Relaxed structures: I4/mmm In(001) on Fm-3m GeTe(100)

8 cells of In(001) on 5 of GeTe(100), with [1-10] along [01-3]; the film is strained by +0.5% and +0.5% in the plane and −0.9% along its normal. The learned potential PET-MAD placed the film on the substrate, for up to three pairs of terminations. DFT then relaxed up to 6 Å on each side of the interface, with the rest of the substrate held and the rest of the film rigid, and the same atoms of each slab alone.

The strained slab of I4/mmm In(001) alone (In40), relaxed in r2SCAN+rVV10:
40
Lattice="4.2036 8.4071 0 -8.4071 4.2036 0 0 0 22.4" pbc="T T F"
In -2.071 3.345 6.528
In 1.081 4.396 6.528
In -6.275 5.447 6.528
In -3.122 6.497 6.528
In 0.03 7.548 6.528
In 3.183 8.599 6.528
In -4.173 9.65 6.528
In -1.021 10.701 6.528
In 0.03 2.29 8.874
In -4.173 4.392 8.874
In -1.021 5.443 8.874
In 2.132 6.494 8.874
In -5.224 7.545 8.874
In -2.072 8.596 8.874
In 1.081 9.647 8.874
In -3.123 11.748 8.874
In -2.072 3.344 11.199
In 1.081 4.395 11.199
In -6.275 5.446 11.199
In -3.123 6.497 11.199
In 0.03 7.548 11.199
In 3.183 8.598 11.199
In -4.173 9.649 11.199
In -1.021 10.7 11.199
In 0.031 2.288 13.535
In -4.172 4.389 13.535
In -1.02 5.44 13.535
In 2.133 6.491 13.535
In -5.223 7.542 13.535
In -2.071 8.593 13.535
In 1.082 9.644 13.535
In -3.121 11.746 13.535
In -2.07 3.343 15.872
In 1.082 4.394 15.872
In -6.274 5.444 15.872
In -3.121 6.495 15.872
In 0.031 7.546 15.872
In 3.184 8.597 15.872
In -4.172 9.648 15.872
In -1.019 10.699 15.872
